Relaxed structures from a DFT study of an adlayer of PF3 on Si-terminated NiSi2(111)

They can include metastable forms and reference structures, such as a clean host or a free molecule. Learned potentials proposed many of the starting structures, and made any amorphous part.

A slab (F9Ni36P3Si72), relaxed in rev-vdW-DF2 with the first 54 atoms held:
120
Lattice="11.5344 0 0 -5.7672 9.9891 0 0 0 27.5" pbc="T T F"
Si 0 2.22 6
Si 3.845 2.22 6
Si 7.69 2.22 6
Si -1.922 5.55 6
Si 1.922 5.55 6
Si 5.767 5.55 6
Si -3.845 8.879 6
Si 0 8.879 6
Si 3.845 8.879 6
Ni 1.922 1.11 6.785
Ni 5.767 1.11 6.785
Ni 9.612 1.11 6.785
Ni 0 4.44 6.785
Ni 3.845 4.44 6.785
Ni 7.69 4.44 6.785
Ni -1.922 7.769 6.785
Ni 1.922 7.769 6.785
Ni 5.767 7.769 6.785
Si 0 0 7.57
Si 3.845 0 7.57
Si 7.69 0 7.57
Si -1.922 3.33 7.57
Si 1.922 3.33 7.57
Si 5.767 3.33 7.57
Si -3.845 6.659 7.57
Si 0 6.659 7.57
Si 3.845 6.659 7.57
Si 1.922 1.11 9.139
Si 5.767 1.11 9.139
Si 9.612 1.11 9.139
Si 0 4.44 9.139
Si 3.845 4.44 9.139
Si 7.69 4.44 9.139
Si -1.922 7.769 9.139
Si 1.922 7.769 9.139
Si 5.767 7.769 9.139
Ni 0 0 9.924
Ni 3.845 0 9.924
Ni 7.69 0 9.924
Ni -1.922 3.33 9.924
Ni 1.922 3.33 9.924
Ni 5.767 3.33 9.924
Ni -3.845 6.659 9.924
Ni 0 6.659 9.924
Ni 3.845 6.659 9.924
Si 0 2.22 10.709
Si 3.845 2.22 10.709
Si 7.69 2.22 10.709
Si -1.922 5.55 10.709
Si 1.922 5.55 10.709
Si 5.767 5.55 10.709
Si -3.845 8.879 10.709
Si 0 8.879 10.709
Si 3.845 8.879 10.709
Si -1.889 3.31 12.273
Si 1.956 3.311 12.273
Si 5.799 3.311 12.279
Si -3.812 6.64 12.273
Si 0.031 6.641 12.279
Si 3.878 6.64 12.273
Si -5.736 9.971 12.279
Si -1.889 9.97 12.273
Si 1.956 9.97 12.273
Ni 0.035 2.206 13.059
Ni 3.874 2.196 13.059
Ni 7.729 2.197 13.059
Ni -1.893 5.526 13.059
Ni 1.962 5.527 13.059
Ni 5.802 5.536 13.059
Ni -3.806 8.856 13.059
Ni 0.035 8.866 13.059
Ni 3.874 8.855 13.059
Si 1.954 1.085 13.852
Si 5.804 1.095 13.852
Si 9.655 1.085 13.851
Si 0.037 4.425 13.852
Si 3.887 4.415 13.851
Si 7.721 4.415 13.852
Si -1.88 7.745 13.851
Si 1.954 7.745 13.852
Si 5.804 7.754 13.852
Si 0.053 2.236 15.443
Si 3.858 2.166 15.443
Si 7.783 2.166 15.443
Si -1.909 5.496 15.443
Si 2.016 5.496 15.443
Si 5.821 5.565 15.443
Si -3.751 8.825 15.443
Si 3.858 8.825 15.443
Si 0.054 8.895 15.443
Ni 1.961 1.07 16.16
Ni 5.821 1.097 16.16
Ni 9.681 1.07 16.159
Ni 0.054 4.427 16.16
Ni 3.914 4.399 16.159
Ni 7.728 4.399 16.16
Ni -1.853 7.729 16.159
Ni 1.961 7.729 16.16
Ni 5.821 7.756 16.159
Si 5.821 3.299 16.803
Si 0.054 6.628 16.802
Si -5.713 9.958 16.802
Si -1.869 3.299 16.95
Si 1.975 3.299 16.951
Si -3.792 6.629 16.951
Si 3.898 6.629 16.95
Si -1.869 9.959 16.95
Si 1.975 9.958 16.951
P 5.793 3.304 19.14
P 0.025 6.637 19.14
P -5.737 9.962 19.14
F 0.002 1.359 19.877
F 4.595 2.593 19.863
F 6.995 2.631 19.894
F 5.763 4.692 19.876
F -1.174 5.928 19.864
F 1.227 5.965 19.896
F -0.004 8.026 19.873
F 4.601 9.25 19.865
F -4.533 9.287 19.89

A slab (F9Ni36P3Si72), relaxed in rev-vdW-DF2 with the first 54 atoms held:
120
Lattice="11.5344 0 0 -5.7672 9.9891 0 0 0 27.5" pbc="T T F"
Si 0 2.22 6
Si 3.845 2.22 6
Si 7.69 2.22 6
Si -1.922 5.55 6
Si 1.922 5.55 6
Si 5.767 5.55 6
Si -3.845 8.879 6
Si 0 8.879 6
Si 3.845 8.879 6
Ni 1.922 1.11 6.785
Ni 5.767 1.11 6.785
Ni 9.612 1.11 6.785
Ni 0 4.44 6.785
Ni 3.845 4.44 6.785
Ni 7.69 4.44 6.785
Ni -1.922 7.769 6.785
Ni 1.922 7.769 6.785
Ni 5.767 7.769 6.785
Si 0 0 7.57
Si 3.845 0 7.57
Si 7.69 0 7.57
Si -1.922 3.33 7.57
Si 1.922 3.33 7.57
Si 5.767 3.33 7.57
Si -3.845 6.659 7.57
Si 0 6.659 7.57
Si 3.845 6.659 7.57
Si 1.922 1.11 9.139
Si 5.767 1.11 9.139
Si 9.612 1.11 9.139
Si 0 4.44 9.139
Si 3.845 4.44 9.139
Si 7.69 4.44 9.139
Si -1.922 7.769 9.139
Si 1.922 7.769 9.139
Si 5.767 7.769 9.139
Ni 0 0 9.924
Ni 3.845 0 9.924
Ni 7.69 0 9.924
Ni -1.922 3.33 9.924
Ni 1.922 3.33 9.924
Ni 5.767 3.33 9.924
Ni -3.845 6.659 9.924
Ni 0 6.659 9.924
Ni 3.845 6.659 9.924
Si 0 2.22 10.709
Si 3.845 2.22 10.709
Si 7.69 2.22 10.709
Si -1.922 5.55 10.709
Si 1.922 5.55 10.709
Si 5.767 5.55 10.709
Si -3.845 8.879 10.709
Si 0 8.879 10.709
Si 3.845 8.879 10.709
Si -1.891 3.312 12.279
Si 1.956 3.31 12.273
Si 5.801 3.31 12.273
Si -3.812 6.64 12.273
Si 0.034 6.64 12.273
Si 3.877 6.641 12.279
Si -5.734 9.97 12.273
Si -1.891 9.97 12.279
Si 1.956 9.97 12.273
Ni 0.039 2.197 13.059
Ni 3.88 2.205 13.059
Ni 7.719 2.196 13.059
Ni -1.887 5.536 13.059
Ni 1.952 5.526 13.059
Ni 5.807 5.526 13.059
Ni -3.815 8.855 13.059
Ni 0.04 8.856 13.059
Ni 3.88 8.865 13.059
Si 1.965 1.085 13.851
Si 5.799 1.085 13.852
Si 9.649 1.095 13.852
Si 0.032 4.415 13.852
Si 3.882 4.424 13.852
Si 7.733 4.415 13.852
Si 1.966 7.744 13.852
Si 5.799 7.744 13.853
Si -1.885 7.754 13.853
Si 0.093 2.166 15.443
Si 3.899 2.235 15.443
Si 7.703 2.166 15.443
Si 1.936 5.495 15.443
Si 5.861 5.495 15.444
Si -1.869 5.565 15.443
Si -3.831 8.825 15.443
Si 0.094 8.825 15.444
Si 3.899 8.895 15.443
Ni 1.992 1.069 16.16
Ni 5.806 1.069 16.161
Ni 9.666 1.097 16.16
Ni 0.039 4.399 16.16
Ni 3.899 4.426 16.16
Ni 7.76 4.399 16.16
Ni 1.993 7.729 16.16
Ni 5.806 7.729 16.161
Ni -1.868 7.756 16.161
Si -1.868 3.299 16.805
Si 3.899 6.628 16.805
Si -1.868 9.958 16.805
Si 1.976 3.299 16.95
Si 5.821 3.298 16.95
Si -3.791 6.629 16.951
Si 0.054 6.628 16.951
Si -5.714 9.958 16.951
Si 1.976 9.958 16.951
P -1.875 3.304 19.146
P 3.889 6.623 19.146
P -1.885 9.974 19.146
F 3.878 1.376 19.875
F -0.676 2.611 19.888
F 8.457 2.612 19.883
F -1.876 4.691 19.882
F 2.685 5.927 19.878
F 5.086 5.926 19.886
F 3.888 8.007 19.89
F -3.089 9.283 19.882
F -0.688 9.286 19.896

A slab (F9Ni36P3Si72), relaxed in rev-vdW-DF2 with the first 54 atoms held:
120
Lattice="11.5344 0 0 -5.7672 9.9891 0 0 0 27.5" pbc="T T F"
Si 0 2.22 6
Si 3.845 2.22 6
Si 7.69 2.22 6
Si -1.922 5.55 6
Si 1.922 5.55 6
Si 5.767 5.55 6
Si -3.845 8.879 6
Si 0 8.879 6
Si 3.845 8.879 6
Ni 1.922 1.11 6.785
Ni 5.767 1.11 6.785
Ni 9.612 1.11 6.785
Ni 0 4.44 6.785
Ni 3.845 4.44 6.785
Ni 7.69 4.44 6.785
Ni -1.922 7.769 6.785
Ni 1.922 7.769 6.785
Ni 5.767 7.769 6.785
Si 0 0 7.57
Si 3.845 0 7.57
Si 7.69 0 7.57
Si -1.922 3.33 7.57
Si 1.922 3.33 7.57
Si 5.767 3.33 7.57
Si -3.845 6.659 7.57
Si 0 6.659 7.57
Si 3.845 6.659 7.57
Si 1.922 1.11 9.139
Si 5.767 1.11 9.139
Si 9.612 1.11 9.139
Si 0 4.44 9.139
Si 3.845 4.44 9.139
Si 7.69 4.44 9.139
Si -1.922 7.769 9.139
Si 1.922 7.769 9.139
Si 5.767 7.769 9.139
Ni 0 0 9.924
Ni 3.845 0 9.924
Ni 7.69 0 9.924
Ni -1.922 3.33 9.924
Ni 1.922 3.33 9.924
Ni 5.767 3.33 9.924
Ni -3.845 6.659 9.924
Ni 0 6.659 9.924
Ni 3.845 6.659 9.924
Si 0 2.22 10.709
Si 3.845 2.22 10.709
Si 7.69 2.22 10.709
Si -1.922 5.55 10.709
Si 1.922 5.55 10.709
Si 5.767 5.55 10.709
Si -3.845 8.879 10.709
Si 0 8.879 10.709
Si 3.845 8.879 10.709
Si -1.891 3.311 12.279
Si 1.956 3.31 12.273
Si 5.801 3.311 12.273
Si -3.811 6.64 12.273
Si 0.034 6.64 12.273
Si 3.877 6.641 12.279
Si -5.734 9.97 12.273
Si -1.891 9.971 12.279
Si 1.956 9.97 12.273
Ni 0.04 2.197 13.059
Ni 3.88 2.206 13.059
Ni 7.719 2.196 13.059
Ni -1.887 5.536 13.059
Ni 1.952 5.526 13.059
Ni 5.807 5.526 13.059
Ni -3.815 8.855 13.059
Ni 0.04 8.856 13.059
Ni 3.88 8.865 13.059
Si 1.966 1.085 13.852
Si 5.799 1.085 13.852
Si 9.649 1.095 13.852
Si 0.032 4.415 13.852
Si 3.882 4.425 13.852
Si 7.733 4.415 13.852
Si 1.966 7.744 13.852
Si 5.799 7.745 13.852
Si -1.885 7.754 13.852
Si 0.094 2.166 15.444
Si 3.899 2.235 15.443
Si 7.704 2.165 15.443
Si 1.936 5.495 15.443
Si 5.861 5.495 15.444
Si -1.868 5.565 15.443
Si -3.831 8.825 15.443
Si 0.094 8.825 15.444
Si 3.899 8.894 15.443
Ni 1.992 1.07 16.16
Ni 5.806 1.069 16.161
Ni 9.666 1.096 16.16
Ni 0.039 4.399 16.16
Ni 3.899 4.426 16.161
Ni 7.76 4.399 16.16
Ni 1.992 7.729 16.16
Ni 5.806 7.729 16.16
Ni -1.868 7.756 16.16
Si -1.868 3.298 16.805
Si 3.899 6.628 16.805
Si -1.868 9.958 16.805
Si 1.976 3.299 16.951
Si 5.821 3.299 16.951
Si -3.791 6.629 16.951
Si 0.054 6.628 16.951
Si -5.714 9.958 16.951
Si 1.976 9.958 16.951
P -1.874 3.299 19.146
P 3.892 6.637 19.146
P -1.881 9.963 19.146
F 3.883 1.361 19.882
F -0.674 2.605 19.884
F 8.46 2.605 19.882
F -1.873 4.685 19.885
F 2.69 5.947 19.884
F 5.091 5.947 19.889
F 3.891 8.027 19.879
F -3.085 9.27 19.879
F -0.684 9.27 19.89

A slab (F12Ni36P4Si72), relaxed in rev-vdW-DF2 with the first 54 atoms held:
124
Lattice="11.5344 0 0 -5.7672 9.9891 0 0 0 27.5" pbc="T T F"
Si 0 2.22 6
Si 3.845 2.22 6
Si 7.69 2.22 6
Si -1.922 5.55 6
Si 1.922 5.55 6
Si 5.767 5.55 6
Si -3.845 8.879 6
Si 0 8.879 6
Si 3.845 8.879 6
Ni 1.922 1.11 6.785
Ni 5.767 1.11 6.785
Ni 9.612 1.11 6.785
Ni 0 4.44 6.785
Ni 3.845 4.44 6.785
Ni 7.69 4.44 6.785
Ni -1.922 7.769 6.785
Ni 1.922 7.769 6.785
Ni 5.767 7.769 6.785
Si 0 0 7.57
Si 3.845 0 7.57
Si 7.69 0 7.57
Si -1.922 3.33 7.57
Si 1.922 3.33 7.57
Si 5.767 3.33 7.57
Si -3.845 6.659 7.57
Si 0 6.659 7.57
Si 3.845 6.659 7.57
Si 1.922 1.11 9.139
Si 5.767 1.11 9.139
Si 9.612 1.11 9.139
Si 0 4.44 9.139
Si 3.845 4.44 9.139
Si 7.69 4.44 9.139
Si -1.922 7.769 9.139
Si 1.922 7.769 9.139
Si 5.767 7.769 9.139
Ni 0 0 9.924
Ni 3.845 0 9.924
Ni 7.69 0 9.924
Ni -1.922 3.33 9.924
Ni 1.922 3.33 9.924
Ni 5.767 3.33 9.924
Ni -3.845 6.659 9.924
Ni 0 6.659 9.924
Ni 3.845 6.659 9.924
Si 0 2.22 10.709
Si 3.845 2.22 10.709
Si 7.69 2.22 10.709
Si -1.922 5.55 10.709
Si 1.922 5.55 10.709
Si 5.767 5.55 10.709
Si -3.845 8.879 10.709
Si 0 8.879 10.709
Si 3.845 8.879 10.709
Si -1.894 3.312 12.269
Si 1.96 3.311 12.267
Si 5.801 3.327 12.285
Si -3.821 6.649 12.272
Si 0.033 6.648 12.267
Si 3.881 6.644 12.279
Si -5.732 9.962 12.271
Si -1.902 9.966 12.28
Si 1.971 9.965 12.283
Ni 0.038 2.199 13.029
Ni 3.88 2.199 13.044
Ni 7.72 2.198 13.048
Ni -1.889 5.539 13.033
Ni 0.035 8.865 13.042
Ni 1.948 5.527 13.051
Ni 5.802 5.562 13.108
Ni -3.83 8.848 13.108
Ni 3.909 8.845 13.106
Si 1.964 1.095 13.838
Si 9.65 1.096 13.84
Si 0.026 4.413 13.831
Si 3.879 4.415 13.833
Si 7.73 4.419 13.841
Si -1.878 7.754 13.842
Si 1.954 7.752 13.829
Si 5.799 1.089 13.851
Si 5.811 7.751 14.011
Si 0.089 2.196 15.385
Si 3.913 2.197 15.432
Si 7.721 2.18 15.438
Si -1.847 5.549 15.392
Si 1.951 5.51 15.419
Si 0.065 8.86 15.431
Si 5.825 5.555 15.518
Si -3.813 8.838 15.512
Si 3.935 8.84 15.513
Ni 1.995 1.091 16.131
Ni 9.671 1.1 16.128
Ni 0.036 4.398 16.128
Ni 3.899 4.404 16.108
Ni 7.759 4.408 16.127
Ni 1.976 7.749 16.102
Ni -1.851 7.751 16.133
Ni 5.825 1.083 16.158
Ni 5.84 7.752 16.518
Si -1.862 3.307 16.828
Si 1.972 3.314 16.909
Si 5.824 3.304 16.935
Si 0.065 6.624 16.916
Si -1.853 9.97 16.893
Si 1.979 9.968 16.926
Si 0.059 0.146 16.961
Si -3.639 6.548 16.966
Si 3.756 6.551 16.976
P 5.817 7.742 18.668
P 9.38 3.166 19.203
P 1.928 5.597 19.258
F 5.827 6.369 19.458
F -4.531 8.432 19.467
F 4.63 8.431 19.457
F 8.104 2.425 19.722
F 4.136 1.942 19.895
F -1.046 2.428 20.022
F -2.264 4.51 19.995
F 1.867 6.995 20.028
F 5.85 0.27 20.109
F 0.722 4.893 20.059
F 3.108 4.952 20.116
P 4.262 0.382 20.204
F 4.161 0.485 21.792

A slab (F12Ni36P4Si72), relaxed in rev-vdW-DF2 with the first 54 atoms held:
124
Lattice="11.5344 0 0 -5.7672 9.9891 0 0 0 27.5" pbc="T T F"
Si 0 2.22 6
Si 3.845 2.22 6
Si 7.69 2.22 6
Si -1.922 5.55 6
Si 1.922 5.55 6
Si 5.767 5.55 6
Si -3.845 8.879 6
Si 0 8.879 6
Si 3.845 8.879 6
Ni 1.922 1.11 6.785
Ni 5.767 1.11 6.785
Ni 9.612 1.11 6.785
Ni 0 4.44 6.785
Ni 3.845 4.44 6.785
Ni 7.69 4.44 6.785
Ni -1.922 7.769 6.785
Ni 1.922 7.769 6.785
Ni 5.767 7.769 6.785
Si 0 0 7.57
Si 3.845 0 7.57
Si 7.69 0 7.57
Si -1.922 3.33 7.57
Si 1.922 3.33 7.57
Si 5.767 3.33 7.57
Si -3.845 6.659 7.57
Si 0 6.659 7.57
Si 3.845 6.659 7.57
Si 1.922 1.11 9.139
Si 5.767 1.11 9.139
Si 9.612 1.11 9.139
Si 0 4.44 9.139
Si 3.845 4.44 9.139
Si 7.69 4.44 9.139
Si -1.922 7.769 9.139
Si 1.922 7.769 9.139
Si 5.767 7.769 9.139
Ni 0 0 9.924
Ni 3.845 0 9.924
Ni 7.69 0 9.924
Ni -1.922 3.33 9.924
Ni 1.922 3.33 9.924
Ni 5.767 3.33 9.924
Ni -3.845 6.659 9.924
Ni 0 6.659 9.924
Ni 3.845 6.659 9.924
Si 0 2.22 10.709
Si 3.845 2.22 10.709
Si 7.69 2.22 10.709
Si -1.922 5.55 10.709
Si 1.922 5.55 10.709
Si 5.767 5.55 10.709
Si -3.845 8.879 10.709
Si 0 8.879 10.709
Si 3.845 8.879 10.709
Si -1.889 3.31 12.274
Si 1.954 3.311 12.273
Si 5.796 3.31 12.279
Si -3.811 6.638 12.273
Si 0.033 6.644 12.279
Si 3.878 6.64 12.274
Si -5.733 9.968 12.279
Si -1.889 9.969 12.272
Si 1.958 9.971 12.273
Ni 0.035 2.203 13.058
Ni 3.869 2.195 13.059
Ni 7.727 2.199 13.058
Ni -1.89 5.527 13.058
Ni 1.961 5.528 13.06
Ni 5.802 5.534 13.06
Ni -3.801 8.852 13.06
Ni 0.038 8.87 13.06
Ni 3.877 8.855 13.06
Si 9.653 1.085 13.849
Si 0.038 4.422 13.85
Si 7.723 4.417 13.849
Si 1.952 1.081 13.858
Si 5.802 1.099 13.858
Si 3.886 4.414 13.851
Si -1.874 7.744 13.858
Si 1.955 7.746 13.852
Si 5.806 7.752 13.851
Si 0.053 2.232 15.441
Si 3.849 2.166 15.442
Si 7.782 2.168 15.442
Si -1.905 5.495 15.441
Si 2.012 5.5 15.446
Si 5.82 5.558 15.445
Si -3.747 8.816 15.443
Si 3.865 8.826 15.446
Si 0.059 8.902 15.442
Ni 1.957 1.059 16.171
Ni 5.816 1.106 16.171
Ni 9.678 1.07 16.155
Ni 0.056 4.422 16.155
Ni 3.908 4.399 16.158
Ni 7.731 4.402 16.155
Ni -1.841 7.729 16.171
Ni 1.965 7.734 16.159
Ni 5.825 7.75 16.159
Si 5.82 3.304 16.807
Si 0.06 6.626 16.808
Si -5.717 9.953 16.808
Si -1.869 3.299 16.949
Si -1.868 9.958 16.944
Si 1.974 3.292 16.952
Si -3.785 6.629 16.951
Si 3.899 6.628 16.952
Si 1.972 9.963 16.951
P 5.856 3.5 19.14
P 0.201 6.494 19.142
P 5.625 9.896 19.139
F 5.939 4.94 19.756
F 1.406 5.702 19.758
F 4.339 9.244 19.756
F -0.119 1.266 19.924
F 7.019 2.798 19.927
F 4.621 2.944 19.946
F -0.989 5.835 19.924
F 0.336 7.839 19.95
F -4.809 9.109 19.945
P -1.871 9.962 20.918
F 5.203 0.417 21.718
F 2.85 0.886 21.701
F -2.148 8.604 21.706

A slab (F12Ni36P4Si72), relaxed in rev-vdW-DF2 with the first 54 atoms held:
124
Lattice="11.5344 0 0 -5.7672 9.9891 0 0 0 27.5" pbc="T T F"
Si 0 2.22 6
Si 3.845 2.22 6
Si 7.69 2.22 6
Si -1.922 5.55 6
Si 1.922 5.55 6
Si 5.767 5.55 6
Si -3.845 8.879 6
Si 0 8.879 6
Si 3.845 8.879 6
Ni 1.922 1.11 6.785
Ni 5.767 1.11 6.785
Ni 9.612 1.11 6.785
Ni 0 4.44 6.785
Ni 3.845 4.44 6.785
Ni 7.69 4.44 6.785
Ni -1.922 7.769 6.785
Ni 1.922 7.769 6.785
Ni 5.767 7.769 6.785
Si 0 0 7.57
Si 3.845 0 7.57
Si 7.69 0 7.57
Si -1.922 3.33 7.57
Si 1.922 3.33 7.57
Si 5.767 3.33 7.57
Si -3.845 6.659 7.57
Si 0 6.659 7.57
Si 3.845 6.659 7.57
Si 1.922 1.11 9.139
Si 5.767 1.11 9.139
Si 9.612 1.11 9.139
Si 0 4.44 9.139
Si 3.845 4.44 9.139
Si 7.69 4.44 9.139
Si -1.922 7.769 9.139
Si 1.922 7.769 9.139
Si 5.767 7.769 9.139
Ni 0 0 9.924
Ni 3.845 0 9.924
Ni 7.69 0 9.924
Ni -1.922 3.33 9.924
Ni 1.922 3.33 9.924
Ni 5.767 3.33 9.924
Ni -3.845 6.659 9.924
Ni 0 6.659 9.924
Ni 3.845 6.659 9.924
Si 0 2.22 10.709
Si 3.845 2.22 10.709
Si 7.69 2.22 10.709
Si -1.922 5.55 10.709
Si 1.922 5.55 10.709
Si 5.767 5.55 10.709
Si -3.845 8.879 10.709
Si 0 8.879 10.709
Si 3.845 8.879 10.709
Si -1.896 3.309 12.266
Si 1.955 3.311 12.269
Si 5.795 3.327 12.284
Si -3.818 6.644 12.279
Si 0.031 6.647 12.268
Si 3.885 6.649 12.271
Si -5.736 9.959 12.273
Si -1.904 9.964 12.286
Si 1.966 9.962 12.28
Ni 0.025 2.195 13.027
Ni 3.879 2.199 13.044
Ni 7.721 2.197 13.04
Ni 1.957 5.54 13.029
Ni 0.036 8.862 13.048
Ni -1.881 5.526 13.051
Ni 5.799 5.561 13.106
Ni -3.837 8.843 13.111
Ni 3.901 8.847 13.107
Si 1.955 1.095 13.838
Si 5.805 1.088 13.846
Si 9.64 1.094 13.841
Si 0.049 4.412 13.828
Si 3.874 4.417 13.84
Si 7.725 4.414 13.827
Si -1.882 7.749 13.835
Si 1.954 7.752 13.845
Si 5.8 7.75 14.014
Si 0.018 2.198 15.387
Si 3.918 2.179 15.434
Si 7.73 2.193 15.428
Si -1.85 5.507 15.417
Si 1.95 5.548 15.388
Si 0.042 8.859 15.442
Si 5.807 5.555 15.515
Si -3.826 8.838 15.521
Si 3.919 8.838 15.514
Ni 1.971 1.1 16.124
Ni 5.819 1.085 16.145
Ni 9.649 1.092 16.133
Ni 0.071 4.401 16.118
Ni 3.878 4.403 16.127
Ni 7.731 4.404 16.096
Ni -1.867 7.744 16.11
Ni 1.958 7.749 16.138
Ni 5.803 7.748 16.52
Si 1.964 3.305 16.828
Si -1.873 3.321 16.911
Si 5.815 3.299 16.926
Si 0.038 6.615 16.92
Si -1.874 9.967 16.932
Si 1.958 9.974 16.908
Si 0.051 0.149 16.963
Si -3.654 6.542 16.973
Si 3.743 6.543 16.962
P 5.81 7.756 18.672
P 2.245 3.157 19.231
P -1.917 5.373 19.196
F 5.803 6.384 19.462
F -4.534 8.444 19.455
F 4.621 8.445 19.46
F 3.575 2.494 19.72
P -0.052 9.329 19.763
F 2.287 4.499 20.032
F -0.719 4.647 19.988
F 8.421 4.655 19.968
F 6.381 0.76 20.064
F 1.199 2.343 20.059
F -1.906 6.713 20.076
F -1.396 9.574 20.584
F 0.73 8.495 20.872

A slab (F12Ni36P4Si72), relaxed in rev-vdW-DF2 with the first 54 atoms held:
124
Lattice="11.5344 0 0 -5.7672 9.9891 0 0 0 27.5" pbc="T T F"
Si 0 2.22 6
Si 3.845 2.22 6
Si 7.69 2.22 6
Si -1.922 5.55 6
Si 1.922 5.55 6
Si 5.767 5.55 6
Si -3.845 8.879 6
Si 0 8.879 6
Si 3.845 8.879 6
Ni 1.922 1.11 6.785
Ni 5.767 1.11 6.785
Ni 9.612 1.11 6.785
Ni 0 4.44 6.785
Ni 3.845 4.44 6.785
Ni 7.69 4.44 6.785
Ni -1.922 7.769 6.785
Ni 1.922 7.769 6.785
Ni 5.767 7.769 6.785
Si 0 0 7.57
Si 3.845 0 7.57
Si 7.69 0 7.57
Si -1.922 3.33 7.57
Si 1.922 3.33 7.57
Si 5.767 3.33 7.57
Si -3.845 6.659 7.57
Si 0 6.659 7.57
Si 3.845 6.659 7.57
Si 1.922 1.11 9.139
Si 5.767 1.11 9.139
Si 9.612 1.11 9.139
Si 0 4.44 9.139
Si 3.845 4.44 9.139
Si 7.69 4.44 9.139
Si -1.922 7.769 9.139
Si 1.922 7.769 9.139
Si 5.767 7.769 9.139
Ni 0 0 9.924
Ni 3.845 0 9.924
Ni 7.69 0 9.924
Ni -1.922 3.33 9.924
Ni 1.922 3.33 9.924
Ni 5.767 3.33 9.924
Ni -3.845 6.659 9.924
Ni 0 6.659 9.924
Ni 3.845 6.659 9.924
Si 0 2.22 10.709
Si 3.845 2.22 10.709
Si 7.69 2.22 10.709
Si -1.922 5.55 10.709
Si 1.922 5.55 10.709
Si 5.767 5.55 10.709
Si -3.845 8.879 10.709
Si 0 8.879 10.709
Si 3.845 8.879 10.709
Si -1.896 3.315 12.279
Si 1.953 3.317 12.266
Si 5.809 3.318 12.273
Si -3.816 6.63 12.271
Si 0.016 6.637 12.284
Si 3.889 6.635 12.28
Si -5.741 9.968 12.268
Si -1.89 9.97 12.269
Si 1.953 9.986 12.286
Ni 3.878 2.21 13.027
Ni 1.957 5.534 13.04
Ni -3.819 8.854 13.029
Ni 0.035 8.86 13.044
Ni 3.878 8.857 13.048
Ni 0.041 2.196 13.051
Ni 7.725 2.231 13.111
Ni -1.917 5.516 13.106
Ni 5.823 5.516 13.107
Si 1.97 1.082 13.828
Si 5.796 1.089 13.838
Si 9.649 1.085 13.835
Si 0.04 4.422 13.827
Si 3.872 4.423 13.841
Si 1.96 7.747 13.845
Si -1.888 7.755 13.84
Si 5.798 7.751 13.845
Si 7.723 4.421 14.014
Si 0.072 2.179 15.417
Si 3.872 2.215 15.387
Si 1.965 5.528 15.428
Si 0.072 8.836 15.434
Si -3.83 8.856 15.388
Si 3.883 8.853 15.442
Si 7.733 2.224 15.521
Si -1.908 5.512 15.515
Si 5.839 5.506 15.514
Ni 1.991 1.068 16.119
Ni 5.8 1.073 16.124
Ni 9.661 1.075 16.11
Ni 0.052 4.421 16.096
Ni 3.879 4.417 16.133
Ni 1.97 7.737 16.145
Ni 5.803 7.748 16.138
Ni -1.875 7.759 16.127
Ni 7.725 4.419 16.521
Si -1.881 9.965 16.828
Si 1.955 3.291 16.911
Si 0.05 6.634 16.925
Si 3.875 6.636 16.908
Si -5.711 9.978 16.92
Si 1.965 9.957 16.932
Si -1.726 3.223 16.973
Si 5.663 3.211 16.964
Si -3.795 6.806 16.962
P 7.721 4.41 18.672
P 0.153 2.304 19.197
P -1.62 9.793 19.232
F 7.721 3.035 19.455
F -2.629 5.101 19.462
F 6.529 5.095 19.46
F -0.381 8.972 19.723
P 3.43 8.698 19.76
F 1.38 1.63 19.99
F 0.175 3.699 19.969
F -2.763 9.085 20.029
F 4.328 1.116 20.062
F 10.532 1.624 20.076
F 2.536 7.409 20.06
F 2.549 9.735 20.589
F 4.55 8.435 20.862
